Relaxed surfaces of GaAs (Pa-3)

Miller indices refer to the conventional cell with roughly a = 7.0 Å. A slab's termination, or an adsorbate's site, needn't be the most stable one. Unless it was free, the lattice is the bulk crystal's, which may come from another functional.

A (100) slab (16 As and 16 Ga atoms), relaxed in r2SCAN:
32
Lattice="6.9613 0 0 0 6.9613 0 0 0 25.8772" pbc="T T F"
As 5.896 0.94 6.732
As 4.546 4.421 6.732
Ga 0.719 2.207 7.634
Ga 2.761 5.687 7.634
Ga 4.608 2.428 8.193
Ga 5.834 5.909 8.193
As 2.57 1.01 8.522
As 0.91 4.491 8.522
As 5.948 2.463 10.404
As 4.494 5.943 10.404
Ga 1.089 1.092 10.618
Ga 2.392 4.573 10.618
Ga 4.565 1.061 11.802
Ga 5.877 4.541 11.802
As 2.494 2.485 11.985
As 0.986 5.966 11.985
As 5.975 0.996 13.892
As 4.467 4.476 13.892
Ga 1.085 2.42 14.075
Ga 2.396 5.901 14.075
Ga 4.569 2.389 15.259
Ga 5.873 5.869 15.259
As 2.467 1.018 15.473
As 1.013 4.499 15.473
As 6.051 2.471 17.356
As 4.391 5.951 17.356
Ga 1.127 1.053 17.684
Ga 2.354 4.533 17.684
Ga 4.2 1.274 18.243
Ga 6.242 4.754 18.243
As 2.416 2.54 19.145
As 1.065 6.021 19.145

A (111) slab (24 As and 24 Ga atoms), relaxed in r2SCAN:
48
Lattice="9.8448 0 0 4.9224 8.5258 0 0 0 25.7711" pbc="T T F"
As 10.997 2.13 7.23
As 6.191 6.463 7.23
As 12.346 8.459 7.23
Ga 0 0 7.628
As 4.922 2.842 8.413
As 9.845 5.684 8.574
Ga 9.638 3.257 8.779
Ga 12.05 6.718 8.779
Ga 7.846 7.076 8.779
Ga 6.48 1.126 9.226
Ga 2.657 2.351 9.226
Ga 5.63 5.049 9.226
As 2.434 0.265 10.434
As 8.398 1.975 10.434
As 3.935 6.286 10.434
Ga 0 0 10.922
Ga 9.845 5.684 11.063
As 11.261 3.605 11.372
As 7.336 5.497 11.372
As 10.937 7.95 11.372
Ga 4.055 0.509 12.298
Ga 7.377 3.257 12.298
Ga 3.336 4.76 12.298
As 4.922 2.842 12.448
As 0 0 13.323
Ga 10.712 2.333 13.473
Ga 6.509 6.608 13.473
Ga 12.313 8.111 13.473
As 8.753 3.417 14.399
As 12.354 5.871 14.399
As 8.428 7.763 14.399
Ga 9.845 5.684 14.708
Ga 4.922 2.842 14.849
As 6.369 0.867 15.337
As 2.489 2.577 15.337
As 5.909 5.082 15.337
Ga 2.265 0.491 16.545
Ga 8.287 1.716 16.545
Ga 4.215 6.318 16.545
Ga 11.843 4.292 16.992
Ga 7.64 4.649 16.992
Ga 10.051 8.111 16.992
As 9.845 5.684 17.197
As 0 0 17.358
Ga 4.922 2.842 18.143
As 3.77 0.712 18.541
As 7.343 2.909 18.541
As 3.654 4.905 18.541

A (210) slab (32 As and 32 Ga atoms), relaxed in r2SCAN:
64
Lattice="6.9613 0 0 0 15.5659 0 0 0 25.9432" pbc="T T F"
As 2.779 6.986 6.87
As 0.701 14.769 6.87
As 0.914 3.079 7.003
As 2.567 10.861 7.003
Ga 2.097 4.956 7.983
Ga 1.384 12.739 7.983
Ga 1.948 1.096 8.12
Ga 1.533 8.879 8.12
Ga 6.12 3.411 8.635
Ga 4.322 11.194 8.635
Ga 4.347 7.522 8.729
Ga 6.095 15.305 8.729
As 4.479 1.593 9.14
As 5.963 9.376 9.14
As 5.983 5.749 9.543
As 4.459 13.532 9.543
As 1.012 0.495 10.262
As 2.469 8.278 10.262
As 2.516 4.4 10.36
As 0.964 12.183 10.36
Ga 1.107 6.309 10.953
Ga 2.374 14.092 10.953
Ga 1.124 2.648 11.449
Ga 2.356 10.43 11.449
Ga 4.589 5.203 11.468
Ga 5.853 12.986 11.468
Ga 4.611 1.462 11.752
Ga 5.831 9.245 11.752
As 5.95 3.358 12.502
As 4.492 11.141 12.502
As 4.408 7.366 12.686
As 6.034 15.149 12.686
As 2.554 1.973 13.257
As 0.927 9.756 13.257
As 1.011 5.982 13.441
As 2.469 13.765 13.441
Ga 1.13 0.095 14.191
Ga 2.35 7.878 14.191
Ga 2.372 4.136 14.476
Ga 5.837 6.692 14.494
Ga 1.109 11.919 14.476
Ga 4.605 14.475 14.494
Ga 5.854 3.031 14.99
Ga 4.588 10.814 14.99
As 4.445 4.939 15.584
As 5.997 12.722 15.584
As 4.493 1.062 15.681
As 5.949 8.845 15.681
As 0.979 3.591 16.4
As 2.502 11.374 16.4
As 2.482 7.746 16.803
As 0.998 15.529 16.803
Ga 2.614 1.818 17.215
Ga 0.867 9.601 17.215
Ga 0.841 5.929 17.309
Ga 2.639 13.712 17.309
Ga 5.428 0.461 17.824
Ga 5.014 8.244 17.824
Ga 4.865 4.384 17.96
Ga 5.577 12.167 17.96
As 6.047 6.261 18.94
As 4.394 14.044 18.94
As 4.182 2.353 19.073
As 6.26 10.136 19.073

A (312) slab (48 As and 48 Ga atoms), relaxed in r2SCAN:
96
Lattice="12.0573 0 0 -4.0191 15.0381 0 0 0 24.0417" pbc="T T F"
As 2.835 14.332 6.902
As -2.921 10.942 6.972
As 4.996 13.106 6.954
As 6.91 6.082 7.126
As 10.697 4.796 7.244
As 3.758 8.629 7.234
As 0.416 8.676 7.271
Ga -2.737 14.967 7.343
As 1.523 2.274 7.444
Ga -1.554 12.875 7.373
Ga 4.031 10.992 7.784
Ga 0.405 6.315 7.88
Ga 6.009 8.18 7.902
Ga 4.982 4.902 7.959
Ga -1.821 9.046 7.964
Ga 7.337 1.353 8.106
Ga -0.51 3.038 8.684
As 2.652 5.344 8.742
Ga 8.805 5.5 8.687
As 9.618 1.39 8.929
As 5.416 2.737 8.926
Ga 3.246 1.421 9.061
Ga 5.872 13.972 9.084
Ga 2.085 13.836 9.181
Ga 8.628 11.455 9.342
As -0.324 13.961 9.286
As 6.523 10.09 9.426
As 8.272 13.926 9.375
Ga 3.362 7.565 9.489
Ga 0.649 9.841 9.493
As 2.532 11.466 9.609
As 9.426 7.595 9.763
As 5.454 6.756 10.742
As -1.449 10.665 10.738
As -0.28 4.298 10.931
As 8.386 4.296 10.923
Ga 4.574 10.815 10.922
Ga 2.14 4.313 11.004
Ga 5.975 4.257 11.017
As 1.448 8.192 11.039
Ga 7.383 8.386 10.984
As 6.601 0.391 11.113
Ga -0.626 6.781 11.053
Ga 8.741 1.806 11.151
As 2.57 1.851 11.321
Ga 0.618 0.248 11.427
As 5.467 12.997 11.428
Ga -0.643 12.819 11.51
Ga 4.663 1.145 12.532
As 10.61 0.967 12.614
Ga 3.401 13.716 12.615
As 1.449 12.113 12.72
Ga 7.335 12.158 12.891
As -2.582 13.573 12.929
As 2.571 5.772 13.002
Ga 4.645 7.183 12.989
Ga -1.956 9.707 13.025
Ga 1.879 9.651 13.038
Ga -0.555 3.149 13.119
Ga 8.694 5.578 13.058
As 4.299 9.666 13.11
As 7.69 9.668 13.119
As 5.468 3.299 13.304
As -1.435 7.208 13.3
As 6.651 6.369 14.279
As 1.488 2.498 14.433
Ga 3.37 4.123 14.549
As 9.553 3.874 14.616
Ga 0.657 6.399 14.553
As 7.804 0.038 14.667
Ga 7.449 2.509 14.7
As 4.343 0.003 14.755
Ga 1.934 0.128 14.861
Ga 0.774 12.543 14.981
Ga 6.186 15.03 14.958
As -1.397 11.227 15.116
As 6.458 12.574 15.113
As 1.368 8.62 15.3
Ga 7.272 8.464 15.354
Ga 4.529 10.926 15.358
Ga -3.318 12.611 15.936
Ga 5.84 4.918 16.078
Ga 10.067 5.784 16.139
Ga -0.963 9.062 16.082
Ga 3.614 7.649 16.161
Ga -0.012 2.972 16.257
As 2.496 11.69 16.598
Ga 5.573 1.089 16.669
Ga 2.737 14.035 16.699
As 0.261 5.335 16.807
As 3.603 5.288 16.77
As 5.38 9.168 16.797
As 9.166 7.882 16.916
As 11.08 0.858 17.087
As 6.941 3.022 17.07
As -2.835 14.67 17.14
